Relaxed surfaces of CsSc2CuSe4 (Cmcm)

Miller indices refer to the conventional cell with roughly a = 3.9 Å, b = 14.2 Å, c = 13.6 Å. A slab's termination, or an adsorbate's site, needn't be the most stable one. Unless it was free, the lattice is the bulk crystal's, which may come from another functional.

A (130) slab (8 Cs, 8 Cu, 16 Sc and 32 Se atoms), relaxed in r2SCAN+rVV10 with the first 22 atoms held:
64
Lattice="9.2456 0 0 0 13.9142 0 0 0 28.4874" pbc="T T F"
Sc 6.817 7.853 12.404
Sc 6.817 13.019 12.404
Se 4.115 0 12.725
Se 4.115 6.957 12.725
Sc 1.412 0.895 13.045
Sc 1.412 6.062 13.045
Se 8.058 1.395 13.452
Se 2.007 3.479 13.547
Se 8.058 5.563 13.452
Cs 5.322 3.479 13.745
Cu 8.968 3.479 14.221
Cu 5.941 10.436 14.267
Cs 0.341 10.436 14.743
Se 3.657 10.436 14.94
Se 6.851 8.352 15.036
Se 6.851 12.52 15.036
Sc 4.251 7.853 15.442
Sc 4.251 13.019 15.442
Se 1.549 0 15.763
Se 1.549 6.957 15.763
Sc 8.092 0.895 16.083
Sc 8.092 6.062 16.083
Cs 5.566 10.436 8.273
Cu 1.986 10.436 8.721
Se 2.792 8.196 8.797
Se 8.897 10.436 8.773
Se 2.792 12.675 8.797
Sc 0.284 7.913 9.674
Sc 0.284 12.958 9.674
Se 6.702 7.017 9.875
Se 6.702 13.854 9.875
Se 4.484 3.479 10.064
Sc 4.018 0.79 10.207
Sc 4.018 6.167 10.207
Cs 7.859 3.479 10.283
Se 1.385 1.412 10.416
Se 1.385 5.545 10.416
Cu 8.59 10.436 11.144
Cu 2.381 3.479 11.184
Cs 3.044 10.436 11.693
Se 6.298 10.436 11.847
Se 0.25 8.426 12.155
Se 0.25 12.445 12.155
Se 5.414 1.469 16.333
Se 5.414 5.488 16.333
Se 8.611 3.479 16.641
Cs 2.62 3.479 16.794
Cu 6.319 3.479 17.344
Cu 3.282 10.436 17.304
Se 4.278 8.369 18.071
Se 4.278 12.502 18.071
Cs 7.05 10.436 18.205
Sc 1.646 7.747 18.281
Sc 1.646 13.124 18.281
Se 1.179 10.436 18.424
Se 8.207 0.06 18.612
Se 8.207 6.897 18.612
Sc 5.379 0.956 18.814
Sc 5.379 6.001 18.814
Se 2.872 1.239 19.691
Se 6.012 3.479 19.715
Se 2.872 5.718 19.691
Cu 3.678 3.479 19.767
Cs 0.097 3.479 20.215

A (130) slab (8 Cs, 8 Cu, 16 Sc and 32 Se atoms), relaxed in r2SCAN+rVV10 with the first 25 atoms held:
64
Lattice="9.2456 0 0 0 13.9142 0 0 0 28.057" pbc="T T F"
Sc 1.686 7.853 11.928
Sc 1.686 13.019 11.928
Se 8.229 0 12.248
Se 8.229 6.957 12.248
Sc 5.527 0.895 12.569
Sc 5.527 6.062 12.569
Se 2.927 1.395 12.976
Se 2.927 5.563 12.976
Se 6.121 3.479 13.071
Cs 0.191 3.479 13.268
Cu 3.837 3.479 13.745
Cu 0.81 10.436 13.79
Cs 4.455 10.436 14.267
Se 7.771 10.436 14.464
Se 1.72 8.352 14.559
Se 1.72 12.52 14.559
Sc 8.366 7.853 14.966
Sc 8.366 13.019 14.966
Se 5.663 0 15.287
Se 5.663 6.957 15.287
Sc 2.961 0.895 15.607
Sc 2.961 6.062 15.607
Se 0.361 1.395 16.014
Se 0.361 5.563 16.014
Se 3.556 3.479 16.109
Cs 0.465 10.436 7.802
Se 6.969 7.997 8.306
Se 6.969 12.875 8.306
Se 3.995 10.436 8.403
Sc 4.466 7.928 9.209
Sc 4.466 12.943 9.209
Se 1.615 7.024 9.447
Se 1.615 13.847 9.447
Se 8.589 3.479 9.531
Sc 8.08 0.823 9.682
Cs 2.704 3.479 9.652
Sc 8.08 6.134 9.682
Se 5.437 1.444 10.025
Se 5.437 5.513 10.025
Cu 6.521 3.479 10.696
Cu 3.434 10.436 10.702
Cs 7.116 10.436 10.897
Se 1.137 10.436 11.407
Se 4.38 8.425 11.729
Se 4.38 12.446 11.729
Cs 6.821 3.479 16.298
Cu 6.724 10.436 16.467
Cu 1.284 3.479 16.917
Cs 2.009 10.436 17.515
Se 8.459 8.388 17.705
Se 8.459 12.483 17.705
Sc 5.787 7.615 17.848
Sc 5.787 13.256 17.848
Se 3.162 0.061 18.2
Se 3.162 6.896 18.2
Se 5.312 10.436 18.319
Sc 0.343 0.95 18.481
Sc 0.343 6.007 18.481
Cu 7.685 10.436 18.613
Se 7.047 1.267 19.272
Se 0.97 3.479 19.317
Cu 7.885 3.479 19.323
Se 7.047 5.69 19.272
Cs 4.285 3.479 19.706

A (110) slab (6 Cs, 6 Cu, 12 Sc and 24 Se atoms), relaxed in r2SCAN+rVV10 with the first 16 atoms held:
48
Lattice="7.3386 0 0 0 13.9142 0 0 0 27.2784" pbc="T T F"
Se 6.762 10.436 12.018
Sc 0.172 7.853 12.229
Sc 0.172 13.019 12.229
Se 1.736 1.395 12.669
Se 1.736 5.563 12.669
Cu 2.883 3.479 12.992
Cs 3.662 10.436 13.211
Se 5.184 0 13.639
Se 5.184 6.957 13.639
Cs 6.706 3.479 14.068
Cu 0.146 10.436 14.287
Se 1.293 8.352 14.61
Se 1.293 12.52 14.61
Sc 2.857 0.895 15.05
Sc 2.857 6.062 15.05
Se 3.605 3.479 15.261
Se 1.08 10.436 7.984
Se 2.718 1.294 8.672
Se 2.718 5.663 8.672
Cs 7.08 3.479 8.84
Sc 1.23 7.815 8.89
Cs 4.895 10.436 8.907
Sc 1.23 13.056 8.89
Cu 3.212 3.479 9.471
Se 6.345 7.058 9.918
Se 6.345 13.813 9.918
Cu 1.201 10.436 10.386
Se 2.524 8.449 10.927
Se 2.524 12.422 10.927
Sc 3.841 0.92 11.146
Sc 3.841 6.037 11.146
Se 4.674 3.479 11.314
Se 5.694 10.436 15.965
Sc 6.526 7.877 16.132
Sc 6.526 12.994 16.132
Se 0.505 1.492 16.351
Se 0.505 5.465 16.351
Cu 1.828 3.479 16.892
Se 4.023 0.101 17.361
Se 4.023 6.856 17.361
Cu 7.155 10.436 17.808
Sc 1.799 0.858 18.388
Cs 5.473 3.479 18.372
Sc 1.799 6.099 18.388
Cs 3.288 10.436 18.439
Se 0.311 8.252 18.607
Se 0.311 12.62 18.607
Se 1.949 3.479 19.295

A (010) slab (4 Cs, 4 Cu, 8 Sc and 16 Se atoms), relaxed in r2SCAN+rVV10 with the first 14 atoms held:
32
Lattice="3.9766 0 0 0 13.9142 0 0 0 30.6084" pbc="T T F"
Se 1.988 3.479 12.852
Cs 0 10.436 13.353
Sc 1.988 0.895 13.63
Sc 1.988 6.062 13.63
Cu 0 3.479 14.162
Se 1.988 8.352 15.254
Se 1.988 12.52 15.254
Se 0 1.395 15.354
Se 0 5.563 15.354
Cu 1.988 10.436 16.446
Sc 0 7.853 16.978
Sc 0 13.019 16.978
Cs 1.988 3.479 17.255
Se 0 10.436 17.756
Se 0 8.146 8.337
Se 0 12.726 8.337
Cu 0 10.436 9.283
Sc 1.988 8.026 9.996
Sc 1.988 12.845 9.996
Cs 0 3.479 10.079
Se 1.988 10.436 10.734
Se 0 0.087 11.809
Se 0 6.87 11.809
Se 1.988 7.045 18.8
Se 1.988 13.827 18.8
Se 0 3.479 19.874
Cs 1.988 10.436 20.53
Sc 0 1.069 20.612
Sc 0 5.888 20.612
Cu 1.988 3.479 21.325
Se 1.988 1.188 22.271
Se 1.988 5.769 22.271

A (001) slab (4 Cs, 4 Cu, 8 Sc and 16 Se atoms), relaxed in r2SCAN+rVV10:
32
Lattice="3.9766 0 0 0 14.1281 0 0 0 30.2942" pbc="T T F"
Se 1.988 13.013 8.1
Cs 0 1.635 8.211
Cu 0 11.933 8.484
Se 0 10.239 10.09
Se 1.988 3.726 10.183
Sc 1.988 11.986 10.555
Sc 0 5.165 11.229
Se 0 0.093 11.604
Se 1.988 7.038 11.8
Sc 1.988 1.83 12.437
Sc 0 8.978 12.538
Se 1.988 10.703 12.985
Se 0 3.564 13.196
Cu 1.988 9.426 14.985
Cs 0 12.593 15.027
Se 1.988 1.114 15.114
Se 0 8.178 15.18
Cu 0 2.362 15.309
Cs 1.988 5.529 15.268
Se 1.988 10.628 17.098
Se 0 3.639 17.309
Sc 1.988 1.914 17.757
Sc 0 8.894 17.857
Se 0 14.102 18.494
Se 1.988 7.157 18.69
Sc 1.988 12.229 19.065
Sc 0 4.922 19.74
Se 0 10.79 20.111
Se 1.988 3.175 20.204
Cu 1.988 4.868 21.81
Cs 1.988 8.699 22.083
Se 0 5.949 22.194
